Relaxed structures from a DFT study of W at the coincidence interface of Mo(110) with Ti(0001)

They can include metastable forms and reference structures, such as a clean host or a free molecule. Learned potentials proposed many of the starting structures, and made any amorphous part.

A slab (Mo90Ti56W, net moment 9.9 μB), relaxed in r2SCAN with the first 29 atoms held:
147
Lattice="0 7.7175 0 -13.6428 0 0 0 0 33.23" pbc="T T F"
Ti -8.291 3.054 13.339
Ti -9.329 5.986 13.331
Ti -7.268 0.128 13.408
Ti -10.351 1.197 13.42
Ti -13.25 1.734 13.438
Ti -2.464 1.994 13.427
Ti -5.329 2.305 13.435
Ti -11.328 4.028 13.448
Ti -0.557 4.403 13.429
Ti -3.414 4.654 13.423
Ti -6.286 5.035 13.434
Ti -1.513 7.059 13.43
Ti -4.371 7.33 13.424
Ti -12.299 6.763 13.455
Mo -11.559 0.61 15.735
Mo -0.627 0.633 15.671
Mo -8.83 0.688 15.682
Mo -3.367 0.73 15.662
Mo -6.092 0.772 15.713
Mo -12.452 3.169 15.702
Mo -9.736 3.237 15.693
Mo -1.538 3.235 15.662
Mo -7.003 3.317 15.715
Mo -4.283 3.332 15.669
Mo -13.357 5.752 15.683
Mo -10.648 5.784 15.722
Mo -2.453 5.841 15.659
Mo -7.922 5.859 15.689
Mo -5.194 5.923 15.683
W -4.491 4.408 4.898
Ti -2.832 0.348 6.403
Ti -5.734 0.984 6.432
Ti -0.878 2.567 6.433
Ti -2.102 5.232 6.407
Ti -11.583 2.024 6.518
Ti -6.595 3.697 6.455
Ti -9.624 4.227 6.536
Ti -12.631 4.801 6.529
Ti -7.632 6.361 6.46
Ti -10.643 6.975 6.529
Ti -8.648 1.398 6.559
Ti -13.586 7.525 6.55
Ti -3.805 3.087 6.796
Ti -4.787 5.869 6.792
Ti -0.606 4.261 8.65
Ti -1.575 6.94 8.644
Ti -7.283 0.288 8.681
Ti -10.303 0.969 8.729
Ti -13.203 1.551 8.692
Ti -2.36 1.94 8.738
Ti -8.324 3.121 8.693
Ti -11.275 3.736 8.697
Ti -9.301 5.951 8.698
Ti -12.245 6.481 8.726
Ti -4.398 7.687 8.721
Ti -5.52 2.546 8.795
Ti -6.487 5.278 8.801
Ti -3.387 4.79 8.932
Ti -2.86 0.323 11.093
Ti -5.766 0.791 11.113
Ti -8.655 1.311 11.134
Ti -11.642 2.094 11.149
Ti -0.931 2.666 11.105
Ti -3.848 3.005 11.082
Ti -6.698 3.53 11.121
Ti -9.683 4.15 11.119
Ti -12.617 4.861 11.143
Ti -1.833 5.387 11.117
Ti -4.835 5.82 11.088
Ti -7.682 6.271 11.136
Ti -10.699 7.002 11.144
Ti -13.617 7.638 11.117
Mo -10.629 1.949 17.925
Mo -13.37 1.958 17.888
Mo -7.923 1.991 17.935
Mo -5.19 1.993 17.886
Mo -2.457 1.977 17.866
Mo -11.542 4.519 17.91
Mo -8.825 4.549 17.943
Mo -0.636 4.533 17.875
Mo -6.104 4.572 17.895
Mo -3.368 4.558 17.866
Mo -12.459 7.097 17.902
Mo -9.724 7.104 17.941
Mo -7.016 7.144 17.913
Mo -4.278 7.135 17.875
Mo -1.547 7.113 17.87
Mo -11.558 0.685 20.131
Mo -8.821 0.688 20.137
Mo -6.088 0.692 20.123
Mo -3.365 0.694 20.108
Mo -0.642 0.683 20.112
Mo -12.466 3.253 20.123
Mo -9.736 3.263 20.139
Mo -6.995 3.261 20.131
Mo -4.273 3.27 20.111
Mo -1.551 3.259 20.108
Mo -13.375 5.824 20.117
Mo -10.649 5.834 20.136
Mo -7.906 5.832 20.136
Mo -5.181 5.841 20.115
Mo -2.457 5.835 20.106
Mo -2.457 1.975 22.346
Mo -3.364 4.548 22.345
Mo -0.641 4.548 22.347
Mo -4.272 7.12 22.347
Mo -1.55 7.12 22.346
Mo -13.375 1.976 22.35
Mo -10.644 1.974 22.362
Mo -7.912 1.975 22.36
Mo -5.181 1.976 22.352
Mo -11.555 4.547 22.36
Mo -8.822 4.547 22.36
Mo -6.091 4.548 22.356
Mo -12.466 7.12 22.355
Mo -9.733 7.119 22.361
Mo -7.001 7.121 22.359
Mo -11.556 0.69 24.595
Mo -8.823 0.689 24.599
Mo -6.09 0.688 24.594
Mo -3.365 0.689 24.588
Mo -0.64 0.689 24.589
Mo -12.466 3.262 24.593
Mo -9.734 3.261 24.599
Mo -7 3.261 24.596
Mo -4.273 3.261 24.59
Mo -1.549 3.262 24.587
Mo -13.374 5.834 24.591
Mo -10.645 5.834 24.597
Mo -7.911 5.834 24.598
Mo -5.181 5.833 24.592
Mo -2.457 5.834 24.587
Mo -13.375 1.978 26.719
Mo -10.645 1.978 26.72
Mo -7.912 1.973 26.72
Mo -5.181 1.972 26.718
Mo -2.456 1.975 26.718
Mo -8.823 4.547 26.719
Mo -6.091 4.544 26.719
Mo -3.364 4.546 26.718
Mo -11.556 4.551 26.72
Mo -0.641 4.551 26.718
Mo -12.465 7.123 26.719
Mo -9.734 7.122 26.719
Mo -7.001 7.117 26.719
Mo -4.272 7.118 26.718
Mo -1.549 7.122 26.718
